Relaxed point defects in Cu2GeS3 (Cc)

Each is one defect in a periodic cell, named by the atoms that it adds and removes. Nearby atoms may have rearranged, and its site needn't be the most stable one. Unless it was free, the lattice is the bulk crystal's, which may come from another functional.

One interstitial Br atom (BrCu16Ge8S24, charge -1), loosely relaxed in r2SCAN:
49
Lattice="-5.3153 -5.6061 6.089 5.3153 -5.6061 -6.089 7.5296 -5.6061 6.0921" pbc="T T T"
Cu 7.686 -8.179 -3.112
Cu 4.245 -6.643 -3.056
S 6.403 -6.524 -2.312
S 3.247 -4.756 -2.283
S 3.312 -8.518 -2.214
Cu 6.731 -10.01 -0.213
Ge 6.448 -6.66 0.031
Cu 3.204 -4.719 -0.011
Cu 3.234 -8.488 0.053
Cu 0.03 -2.96 0.115
Ge 0.14 -6.623 0.305
Cu 9.605 -8.51 0.401
S 5.385 -4.799 0.67
S 2.238 -2.813 0.743
S 2.067 -10.284 0.78
S 5.421 -8.447 0.775
S 2.288 -6.604 0.837
S 8.579 -10.434 0.947
Cu 5.395 -8.282 3.031
Cu 8.715 -14.046 3.105
Ge 2.192 -10.197 3.129
Cu -1.138 -8.409 3.138
Cu 2.255 -6.517 3.127
Ge 5.418 -4.332 3.104
Ge 8.627 -10.321 3.276
Ge -0.879 -4.841 3.543
S -2.512 -6.64 3.593
S 1.388 -4.48 3.582
S 4.336 -10.182 3.746
S 1.103 -8.365 3.786
Cu 5.341 -12.128 3.882
S 7.473 -8.534 3.915
S 4.399 -6.444 3.864
S 7.617 -12.237 4.081
S 4.207 -14.037 4.251
S -0.236 -5.905 5.516
Cu 1.507 -8.838 5.911
Ge -2.291 -6.584 5.892
Cu 4.471 -10.43 6.032
Cu 7.447 -15.896 6.072
Ge 4.475 -6.665 6.178
S 3.22 -12.164 6.831
S 3.52 -8.533 6.878
S 6.579 -6.615 6.852
S 6.523 -14.05 6.958
S 6.532 -10.394 7.048
Br 0.42 -7.537 7.728
Cu 2.873 -12.206 9.064
S 2.198 -10.225 9.881

One interstitial Br atom (BrCu16Ge8S24, charge +1), relaxed in r2SCAN:
49
Lattice="-5.3153 -5.6061 6.089 5.3153 -5.6061 -6.089 7.5296 -5.6061 6.0921" pbc="T T T"
Cu 4.167 -6.571 -3.144
S 3.294 -4.616 -2.353
S 3.218 -8.405 -2.248
S 6.257 -6.344 -2.194
Cu 6.378 -10.202 -0.057
Cu 3.218 -4.641 -0.086
Cu 0.069 -10.24 -0.008
Cu 3.23 -8.389 0.036
Ge 6.465 -6.556 0.125
Ge 0.123 -6.55 0.126
S 2.026 -2.775 0.48
S 2.19 -10.245 0.825
S 8.538 -10.24 0.805
S 5.376 -8.363 0.772
S 2.242 -6.49 0.75
S 5.387 -4.637 0.867
Cu 1.046 -2.605 2.565
Br 3.478 -2.683 2.745
Cu 5.6 -11.861 2.953
Cu 5.326 -8.313 3.044
Cu 2.152 -6.422 3.022
Cu 8.648 -13.976 3.053
Cu -0.889 -8.369 3.141
Ge -1.086 -4.649 3.142
Ge 2.246 -10.172 3.175
Ge 8.688 -10.158 3.152
Ge 5.725 -4.703 3.244
S 1.021 -4.589 3.738
S 7.661 -12.083 3.845
S 4.37 -10.223 3.806
S 7.483 -8.416 3.788
S 1.235 -8.317 3.846
S -2.09 -6.589 3.832
S 4.31 -6.447 3.853
S 5.155 -13.983 4.27
Cu 4.259 -10.232 6.076
Cu 1.118 -8.425 6.119
Cu 7.35 -8.443 6.073
Ge -2.026 -6.537 6.161
Ge 4.341 -6.549 6.199
Cu 4.413 -14.019 6.407
S 3.288 -12.128 6.815
S 0.128 -6.507 6.786
S 6.477 -6.486 6.78
S 6.397 -10.31 6.886
S 3.277 -8.369 6.872
S 6.634 -13.992 6.961
Cu 3.308 -12.273 9.081
S 2.523 -10.344 9.903

One interstitial Br atom (BrCu16Ge8S24, atomic moments summing to 0.8 μB), relaxed in r2SCAN:
49
Lattice="-5.3153 -5.6061 6.089 5.3153 -5.6061 -6.089 7.5296 -5.6061 6.0921" pbc="T T T"
Cu 4.174 -6.568 -3.135
S 3.276 -4.62 -2.391
S 6.301 -6.398 -2.278
S 3.249 -8.396 -2.236
Cu 6.364 -10.184 -0.067
Cu 3.197 -4.679 -0.136
Cu 3.218 -8.404 0.049
Cu 0.037 -10.26 0.112
Ge 0.1 -6.561 0.114
Ge 6.416 -6.522 0.057
Cu 9.666 -8.387 0.37
S 2.042 -2.798 0.449
S 5.347 -4.637 0.612
S 2.22 -6.497 0.741
S 2.201 -10.264 0.84
S 8.514 -10.246 0.8
S 5.372 -8.344 0.777
Cu 1.113 -2.655 2.53
Br 3.56 -2.729 2.761
Cu 5.61 -11.86 2.948
Cu 2.179 -6.424 3.016
Cu 8.668 -13.98 3.077
Ge 8.669 -10.147 3.132
Cu 5.317 -8.279 3.061
Ge -1.076 -4.642 3.144
Ge 2.27 -10.188 3.169
Cu -0.895 -8.37 3.155
Ge 5.814 -4.646 3.246
S 1.037 -4.605 3.726
S 7.67 -12.084 3.832
S 4.385 -10.218 3.818
S 7.481 -8.397 3.787
S 1.245 -8.328 3.789
S -2.078 -6.584 3.832
S 4.288 -6.45 3.924
S 5.152 -13.915 4.369
Cu 4.243 -10.238 6.089
Cu 1.134 -8.405 6.057
Cu 7.353 -8.448 6.074
Ge -2.016 -6.559 6.167
Ge 4.305 -6.577 6.191
S 3.219 -12.1 6.843
S 0.139 -6.503 6.776
S 6.441 -6.519 6.795
S 6.39 -10.311 6.886
S 3.249 -8.386 6.909
S 6.597 -13.988 6.978
Cu 3.289 -12.221 9.12
S 2.609 -10.305 10.061
